Relaxed structures: P6422 TaSi2(10-10) on I41/amd Mo2N(101)

3 cells of TaSi2(10-10) on 5 of Mo2N(101), with [1-210] along [11-1]; the film is strained by +4.9% and −2.8% in the plane and +0.2% along its normal. The learned potential PET-MAD placed the film on the substrate, for up to three pairs of terminations. DFT then relaxed up to 6 Å on each side of the interface, with the rest of the substrate held and the rest of the film rigid, and the same atoms of each slab alone.

The strained slab of P6422 TaSi2(10-10) alone (54 Si and 27 Ta atoms), relaxed in r2SCAN+rVV10:
81
Lattice="-2.1276 4.4924 0 -17.021 -8.9848 0 0 0 25.6" pbc="T T F"
Ta -14.074 -3.328 7.223
Ta -8.4 -0.333 7.223
Ta -2.726 2.659 7.223
Si -17.287 -6.26 7.498
Si -16.533 -3.369 7.503
Si -11.614 -3.268 7.5
Si -10.86 -0.373 7.504
Si -5.941 -0.273 7.5
Si -5.185 2.623 7.505
Si -13.011 -5.575 8.118
Si -7.337 -2.58 8.118
Si -1.665 0.412 8.118
Ta -15.408 -5.396 8.979
Ta -18.415 -4.241 8.981
Ta -9.735 -2.401 8.979
Ta -12.741 -1.246 8.98
Ta -4.062 0.594 8.979
Ta -7.067 1.749 8.98
Si -14.073 -3.322 9.809
Si -8.399 -0.327 9.808
Si -2.726 2.667 9.808
Si -17.346 -6.416 10.338
Si -11.672 -3.421 10.338
Si -16.477 -3.224 10.34
Si -5.998 -0.426 10.338
Si -10.803 -0.229 10.34
Si -5.129 2.766 10.34
Ta -13.01 -5.569 11.023
Ta -7.336 -2.574 11.023
Ta -1.662 0.421 11.023
Si -15.49 -5.355 11.674
Si -18.331 -4.285 11.675
Si -9.816 -2.36 11.674
Si -12.657 -1.29 11.675
Si -4.142 0.635 11.674
Si -6.984 1.705 11.675
Si -14.074 -3.323 12.344
Si -8.4 -0.328 12.344
Si -2.726 2.667 12.344
Ta -17.33 -6.454 13.109
Ta -11.657 -3.459 13.109
Ta -16.49 -3.188 13.113
Ta -5.983 -0.464 13.109
Ta -10.817 -0.193 13.113
Ta -5.143 2.802 13.113
Si -13.007 -5.57 13.824
Si -7.333 -2.575 13.824
Si -1.66 0.419 13.824
Si -15.391 -5.473 14.497
Si -18.427 -4.164 14.502
Si -9.718 -2.478 14.497
Si -12.754 -1.169 14.502
Si -4.044 0.517 14.497
Si -7.08 1.826 14.502
Ta -14.074 -3.323 15.115
Ta -8.401 -0.328 15.115
Ta -2.727 2.667 15.115
Si -14.42 -7.601 15.768
Si -17.272 -6.532 15.766
Si -8.746 -4.606 15.768
Si -11.598 -3.537 15.766
Si -3.072 -1.611 15.768
Si -5.925 -0.542 15.766
Si -13.009 -5.571 16.579
Si -7.335 -2.576 16.579
Si -1.661 0.419 16.579
Ta -15.466 -5.381 17.193
Ta -18.355 -4.257 17.195
Ta -9.793 -2.387 17.193
Ta -12.681 -1.262 17.195
Ta -4.119 0.608 17.193
Ta -7.007 1.733 17.195
Si -14.07 -3.326 17.904
Si -8.396 -0.331 17.904
Si -2.722 2.663 17.904
Si -14.272 -7.4 18.357
Si -17.413 -6.727 18.356
Si -8.598 -4.405 18.357
Si -11.739 -3.732 18.356
Si -2.924 -1.41 18.357
Si -6.066 -0.737 18.356

The interface (80 Mo, 40 N, 54 Si and 27 Ta atoms), relaxed in r2SCAN+rVV10:
201
Lattice="-2.1276 4.4924 0 -17.021 -8.9848 0 0 0 40.32" pbc="T T F"
N -14.901 -7.012 7.041
N -12.773 -2.519 7.041
N -8.518 -2.519 7.041
N -6.391 1.973 7.041
N -2.135 1.973 7.041
Mo -17.026 -7.013 7.266
Mo -14.898 -2.521 7.266
Mo -10.643 -2.521 7.266
Mo -6.388 -2.521 7.266
Mo -4.26 1.972 7.266
N -17.028 -8.851 7.917
N -14.9 -4.358 7.917
N -10.645 -4.358 7.917
N -8.517 0.134 7.917
N -4.262 0.134 7.917
Mo -17.025 -4.278 8.083
Mo -12.769 -4.278 8.083
Mo -8.514 -4.278 8.083
Mo -6.386 0.214 8.083
Mo -2.131 0.214 8.083
Mo -14.891 -6.101 8.916
Mo -12.763 -1.608 8.916
Mo -8.508 -1.608 8.916
Mo -4.253 -1.609 8.916
Mo -2.125 2.884 8.916
Mo -17.022 -7.703 9.792
Mo -14.895 -3.211 9.792
Mo -10.639 -3.211 9.792
Mo -6.384 -3.211 9.792
Mo -4.256 1.282 9.792
Mo -17.021 -4.885 10.721
Mo -12.766 -4.885 10.721
Mo -10.639 -0.392 10.721
Mo -6.383 -0.392 10.721
Mo -2.128 -0.392 10.721
N -14.899 -5.039 10.815
N -10.644 -5.039 10.815
N -8.517 -0.547 10.815
N -4.261 -0.547 10.815
N -2.134 3.945 10.815
N -17.025 -6.771 11.696
N -14.897 -2.279 11.696
N -10.642 -2.279 11.696
N -6.387 -2.279 11.696
N -4.259 2.214 11.696
Mo -14.893 -6.878 11.778
Mo -12.766 -2.386 11.778
Mo -8.511 -2.386 11.778
Mo -6.383 2.106 11.778
Mo -2.128 2.106 11.778
Mo -17.021 -8.621 12.715
Mo -14.893 -4.128 12.715
Mo -10.638 -4.128 12.715
Mo -8.511 0.364 12.715
Mo -4.255 0.364 12.715
Mo -17.021 -5.675 13.547
Mo -12.766 -5.675 13.547
Mo -10.638 -1.183 13.547
Mo -6.383 -1.183 13.547
Mo -4.255 3.31 13.547
N -17.021 -7.515 14.536
Mo -14.893 -7.417 14.484
N -14.893 -3.023 14.536
N -10.638 -3.023 14.536
N -6.383 -3.023 14.536
Mo -12.766 -2.925 14.484
Mo -8.511 -2.925 14.484
N -4.255 1.47 14.536
Mo -6.383 1.567 14.484
Mo -2.128 1.567 14.484
Mo -14.893 -4.863 15.526
Mo -10.638 -4.863 15.526
N -17.021 -4.765 15.473
N -12.766 -4.765 15.473
Mo -8.511 -0.371 15.526
Mo -4.255 -0.371 15.526
N -10.638 -0.273 15.473
N -6.383 -0.273 15.473
N -2.128 -0.273 15.473
Mo -2.128 4.122 15.526
Mo -4.302 2.362 16.428
Mo -16.998 -6.616 16.453
Mo -12.802 -6.587 16.47
Mo -10.586 -2.114 16.454
Mo -6.356 -2.134 16.495
Mo -17.031 -3.65 17.235
Mo -2.088 0.879 17.223
Mo -12.814 -3.584 17.261
Mo -8.481 -3.643 17.265
Mo -6.381 0.782 17.254
Mo -10.652 -5.235 18.089
N -2.148 -0.949 18.218
Mo -2.143 3.649 18.242
N -17.039 -5.439 18.291
N -12.776 -5.393 18.27
Mo -14.914 -5.32 18.297
Mo -4.277 -1.104 18.335
Mo -8.508 -0.989 18.283
N -10.655 -0.927 18.301
N -6.391 -0.991 18.4
N -12.874 -2.553 19.047
Mo -4.261 1.633 19.096
N -2.118 1.729 19.093
Mo -17.017 -7.297 19.2
Mo -15.054 -2.754 19.239
Mo -10.567 -2.808 19.162
N -6.382 1.466 19.243
N -8.477 -2.831 19.293
Mo -6.33 -2.836 19.364
N -14.951 -6.778 19.734
Mo -17.169 -4.316 19.98
Mo -12.686 -4.347 20.094
Mo -2.12 -0.154 20.107
Mo -10.744 -0.208 20.295
Mo -6.224 -0.266 20.39
Mo -12.756 -1.537 20.793
Mo -3.95 -2.034 21.043
Mo -2.193 2.539 21
Mo -14.588 -5.502 21.336
Mo -8.557 -2.1 21.28
Si -17.215 -8.426 21.635
Si -10.978 -3.026 21.635
Si -4.121 0.608 21.61
Si -16.989 -5.542 22.099
Si -6.244 -2.388 22.052
Si -12.3 -5.436 22.407
Si -15.549 -3.227 22.371
Si -9.694 0.108 22.528
Si -4.176 3.039 22.559
Ta -13.074 -3.066 23.35
Ta -7.331 -0.042 23.394
Ta -15.747 -7.417 23.493
Ta -10.007 -4.384 23.487
Ta -4.478 -1.227 23.577
Ta -1.837 3.056 23.664
Si -8.714 -2.172 24.016
Si -14.439 -5.229 24.109
Si -3.131 0.873 24.175
Si -11.096 -2.183 24.754
Si -0.744 0.838 24.85
Si -5.508 0.959 24.831
Si -12.015 -5.278 24.878
Si -16.786 -5.129 24.867
Si -6.396 -2.248 24.861
Ta -15.487 -2.967 25.435
Ta -9.81 0.044 25.381
Ta -4.173 3.13 25.402
Si -13.018 -3.152 26.115
Si -7.361 -0.118 26.13
Si -15.815 -7.233 26.175
Si -10.128 -4.239 26.158
Si -4.497 -1.194 26.205
Si -1.714 2.88 26.248
Si -8.758 -2.174 26.736
Si -14.433 -5.189 26.76
Si -3.097 0.834 26.784
Ta -12.019 -5.311 27.565
Ta -16.852 -5.039 27.569
Ta -6.345 -2.316 27.565
Ta -11.179 -2.045 27.569
Ta -0.672 0.679 27.565
Ta -5.505 0.951 27.569
Si -15.498 -2.928 28.274
Si -9.824 0.067 28.274
Si -4.151 3.061 28.274
Si -15.772 -7.347 28.972
Si -10.098 -4.352 28.972
Si -13.099 -2.999 28.975
Si -4.425 -1.357 28.972
Si -7.425 -0.004 28.975
Si -1.751 2.991 28.975
Ta -14.437 -5.174 29.552
Ta -8.763 -2.179 29.552
Ta -3.09 0.816 29.552
Si -11.998 -5.347 30.315
Si -16.875 -5.004 30.318
Si -6.324 -2.352 30.315
Si -11.201 -2.009 30.318
Si -0.651 0.642 30.315
Si -5.527 0.986 30.318
Si -15.5 -2.928 30.785
Si -9.826 0.067 30.785
Si -4.153 3.062 30.785
Ta -15.753 -7.298 31.683
Ta -10.079 -4.303 31.683
Ta -13.12 -3.052 31.685
Ta -4.406 -1.308 31.683
Ta -7.447 -0.057 31.685
Ta -1.773 2.938 31.685
Si -14.434 -5.18 32.498
Si -8.761 -2.185 32.498
Si -3.087 0.81 32.498
Si -11.92 -5.381 33.128
Si -16.942 -4.973 33.123
Si -6.246 -2.386 33.128
Si -11.268 -1.978 33.123
Si -0.573 0.609 33.128
Si -5.595 1.017 33.123
Ta -15.496 -2.929 33.373
Ta -9.823 0.066 33.373
Ta -4.149 3.061 33.373

The strained slab of P6422 TaSi2(10-10) alone (54 Si and 27 Ta atoms), relaxed in r2SCAN+rVV10:
81
Lattice="-2.1276 4.4924 0 -17.021 -8.9848 0 0 0 25.6" pbc="T T F"
Si -12.274 -5.285 7.237
Si -16.559 -5.032 7.236
Si -6.6 -2.29 7.237
Si -10.886 -2.037 7.236
Si -0.927 0.705 7.237
Si -5.212 0.958 7.236
Si -15.482 -2.912 7.673
Si -9.808 0.083 7.673
Si -4.134 3.078 7.673
Ta -15.792 -7.3 8.377
Ta -10.119 -4.305 8.377
Ta -13.043 -3.015 8.377
Ta -4.445 -1.31 8.377
Ta -7.369 -0.021 8.377
Ta -1.695 2.974 8.377
Si -14.418 -5.158 9.02
Si -8.744 -2.163 9.02
Si -3.07 0.832 9.02
Si -12.032 -5.25 9.8
Si -16.804 -5.065 9.801
Si -6.358 -2.255 9.8
Si -11.131 -2.07 9.801
Si -0.684 0.74 9.8
Si -5.457 0.925 9.801
Ta -15.482 -2.911 10.436
Ta -9.808 0.083 10.436
Ta -4.134 3.078 10.436
Si -15.812 -7.186 11.069
Si -10.138 -4.192 11.069
Si -13.023 -3.129 11.069
Si -4.465 -1.197 11.069
Si -7.349 -0.134 11.069
Si -1.676 2.861 11.069
Si -14.418 -5.158 11.695
Si -8.745 -2.163 11.695
Si -3.071 0.832 11.695
Ta -12.001 -5.294 12.496
Ta -16.835 -5.023 12.5
Ta -6.327 -2.299 12.496
Ta -11.161 -2.028 12.5
Ta -0.654 0.696 12.496
Ta -5.487 0.967 12.5
Si -15.48 -2.912 13.205
Si -9.806 0.083 13.205
Si -4.133 3.078 13.205
Si -15.754 -7.331 13.903
Si -10.08 -4.336 13.903
Si -13.081 -2.982 13.906
Si -4.407 -1.341 13.903
Si -7.407 0.013 13.906
Si -1.734 3.008 13.906
Ta -14.419 -5.157 14.483
Ta -8.745 -2.162 14.483
Ta -3.072 0.833 14.483
Si -11.98 -5.331 15.247
Si -16.857 -4.988 15.249
Si -6.307 -2.336 15.247
Si -11.183 -1.993 15.249
Si -0.633 0.659 15.247
Si -5.509 1.002 15.249
Si -15.482 -2.912 15.716
Si -9.809 0.083 15.716
Si -4.135 3.078 15.716
Ta -15.735 -7.282 16.614
Ta -10.062 -4.287 16.614
Ta -13.102 -3.036 16.616
Ta -4.388 -1.292 16.614
Ta -7.429 -0.041 16.616
Ta -1.755 2.954 16.616
Si -14.416 -5.164 17.429
Si -8.743 -2.169 17.429
Si -3.069 0.826 17.429
Si -11.902 -5.364 18.059
Si -16.924 -4.956 18.054
Si -6.228 -2.369 18.059
Si -11.251 -1.962 18.054
Si -0.555 0.625 18.059
Si -5.577 1.034 18.054
Ta -15.479 -2.913 18.304
Ta -9.805 0.082 18.304
Ta -4.131 3.077 18.304

The interface (80 Mo, 40 N, 54 Si and 27 Ta atoms), relaxed in r2SCAN+rVV10:
201
Lattice="-2.1276 4.4924 0 -17.021 -8.9848 0 0 0 40.32" pbc="T T F"
N -17.021 -8.903 6.914
N -14.893 -4.41 6.914
N -10.638 -4.41 6.914
N -8.511 0.082 6.914
N -4.255 0.082 6.914
Mo -17.02 -4.168 7.118
Mo -12.765 -4.168 7.118
Mo -8.51 -4.168 7.118
Mo -6.382 0.324 7.118
Mo -2.127 0.324 7.118
Mo -14.89 -6.122 7.93
Mo -12.762 -1.629 7.93
Mo -8.507 -1.629 7.93
Mo -4.252 -1.629 7.93
Mo -2.124 2.863 7.93
Mo -17.015 -7.665 8.684
Mo -14.888 -3.173 8.684
Mo -10.633 -3.173 8.684
Mo -6.377 -3.173 8.684
Mo -4.25 1.319 8.684
Mo -17.017 -4.925 9.551
Mo -12.762 -4.925 9.551
Mo -10.635 -0.432 9.551
Mo -6.379 -0.432 9.551
Mo -2.124 -0.432 9.551
N -14.896 -5.057 9.701
N -10.641 -5.057 9.701
N -8.513 -0.565 9.701
N -4.258 -0.565 9.701
N -2.131 3.928 9.701
N -17.024 -6.744 10.63
N -14.896 -2.251 10.63
N -10.641 -2.251 10.63
N -6.386 -2.251 10.63
N -4.258 2.241 10.63
Mo -14.892 -6.86 10.78
Mo -12.764 -2.368 10.78
Mo -8.509 -2.368 10.78
Mo -6.381 2.125 10.78
Mo -2.126 2.125 10.78
Mo -17.017 -8.589 11.619
Mo -14.89 -4.097 11.619
Mo -10.635 -4.097 11.619
Mo -8.507 0.396 11.619
Mo -4.252 0.396 11.619
Mo -17.021 -5.675 12.45
Mo -12.766 -5.675 12.45
Mo -10.638 -1.183 12.45
Mo -6.383 -1.183 12.45
Mo -4.255 3.31 12.45
N -17.021 -7.515 13.44
Mo -14.893 -7.417 13.387
N -14.893 -3.023 13.44
N -10.638 -3.023 13.44
N -6.383 -3.023 13.44
Mo -12.766 -2.925 13.387
Mo -8.511 -2.925 13.387
N -4.255 1.47 13.44
Mo -6.383 1.567 13.387
Mo -2.128 1.567 13.387
Mo -14.893 -4.863 14.429
Mo -10.638 -4.863 14.429
N -17.021 -4.765 14.377
N -12.766 -4.765 14.377
Mo -8.511 -0.371 14.429
Mo -4.255 -0.371 14.429
N -10.638 -0.273 14.377
N -6.383 -0.273 14.377
N -2.128 -0.273 14.377
Mo -2.128 4.122 14.429
Mo -17.021 -6.606 15.366
Mo -12.766 -6.606 15.366
Mo -10.638 -2.113 15.366
Mo -6.383 -2.113 15.366
Mo -4.255 2.379 15.366
Mo -17.03 -3.69 16.168
Mo -12.767 -3.604 16.173
Mo -8.523 -3.612 16.179
Mo -2.128 0.834 16.187
Mo -6.394 0.893 16.172
Mo -14.878 -5.471 17.1
N -12.774 -5.419 17.136
Mo -10.644 -5.392 17.124
Mo -8.516 -0.881 17.1
N -6.399 -0.929 17.143
Mo -4.273 -0.932 17.118
N -17.026 -5.526 17.184
N -10.652 -0.953 17.154
N -2.139 -1.002 17.156
Mo -2.142 3.508 17.162
N -14.9 -7.372 18.083
Mo -14.903 -2.787 18.084
Mo -6.389 -2.784 18.096
N -12.78 -2.726 18.138
N -8.505 -2.712 18.125
N -6.38 1.717 18.123
Mo -17.034 -7.382 18.183
Mo -10.631 -2.764 18.172
Mo -4.253 1.674 18.185
N -2.121 1.658 18.176
Mo -12.675 -4.545 19.105
Mo -17.044 -4.66 19.155
Mo -8.577 -4.528 19.152
Mo -6.436 -0.105 19.185
Mo -2.063 -0.142 19.209
Mo -14.916 -6.285 19.827
Mo -12.745 -1.497 19.914
Mo -4.256 -1.517 19.882
Mo -8.568 -1.437 19.884
Mo -2.185 2.733 20.002
Mo -14.787 -3.956 20.693
N -8.379 -3.247 20.732
N -6.432 1.156 20.708
N -16.834 -3.6 20.84
N -12.728 -3.377 20.795
Mo -10.616 -3.262 20.858
N -2.044 0.927 20.908
Mo -4.439 1.007 20.953
Mo -16.878 -8.292 21.074
Mo -6.293 -2.944 21.126
Ta -2.364 -0.761 22.036
Ta -10.579 -0.313 22.018
Ta -13.954 -6.724 22.277
Si -7.926 -0.586 22.283
Si -11.089 -5.217 22.381
Si -5 -1.056 22.429
Si -13.197 -3.105 22.497
Si -2.044 3.249 22.69
Si -16.446 -6.556 22.882
Si -15.046 -4.582 23.314
Si -9.343 -2.283 23.313
Si -3.577 1.391 23.312
Ta -6.138 1.285 23.866
Ta -6.855 -2.087 24.053
Ta -1.183 1.006 24.13
Ta -17.459 -4.485 24.176
Ta -11.731 -1.821 24.225
Ta -12.682 -4.877 24.309
Si -8.225 -4.206 24.76
Si -2.598 -1.098 24.778
Si -13.961 -6.973 24.959
Si -4.989 -0.986 25.417
Si -7.968 0.235 25.379
Si -16.361 -6.871 25.549
Si -10.604 -4.074 25.496
Si -2.322 3.352 25.526
Si -13.716 -2.603 25.573
Ta -9.3 -1.907 26.126
Ta -3.652 1.166 26.093
Ta -15.011 -4.757 26.202
Si -6.128 1.351 26.716
Si -17.488 -4.572 26.837
Si -6.825 -2.074 26.778
Si -1.197 0.966 26.814
Si -12.544 -5.021 26.91
Si -11.766 -1.645 26.856
Si -8.243 -4.107 27.429
Si -2.591 -1.098 27.41
Si -13.939 -7.039 27.505
Ta -16.348 -6.938 28.242
Ta -10.674 -3.943 28.242
Ta -13.642 -2.716 28.238
Ta -5 -0.948 28.242
Ta -7.968 0.279 28.238
Ta -2.294 3.273 28.238
Si -14.992 -4.828 28.953
Si -9.319 -1.833 28.953
Si -3.645 1.162 28.953
Si -12.611 -4.919 29.631
Si -17.376 -4.73 29.627
Si -6.937 -1.924 29.631
Si -11.703 -1.735 29.627
Si -1.264 1.071 29.631
Si -6.029 1.26 29.627
Ta -13.932 -7.073 30.244
Ta -8.258 -4.078 30.244
Ta -2.584 -1.083 30.244
Si -16.405 -6.859 30.897
Si -10.731 -3.864 30.897
Si -13.583 -2.795 30.896
Si -5.057 -0.869 30.897
Si -7.91 0.2 30.896
Si -2.236 3.195 30.896
Si -14.994 -4.828 31.709
Si -9.32 -1.833 31.709
Si -3.647 1.162 31.709
Ta -12.538 -5.011 32.325
Ta -17.451 -4.639 32.322
Ta -6.865 -2.017 32.325
Ta -11.778 -1.644 32.322
Ta -1.191 0.978 32.325
Ta -6.104 1.351 32.322
Si -13.927 -7.076 33.034
Si -8.254 -4.081 33.034
Si -2.58 -1.086 33.034
Si -16.257 -6.657 33.486
Si -10.583 -3.663 33.486
Si -13.725 -2.989 33.485
Si -4.909 -0.668 33.486
Si -8.051 0.006 33.485
Si -2.377 3.001 33.485
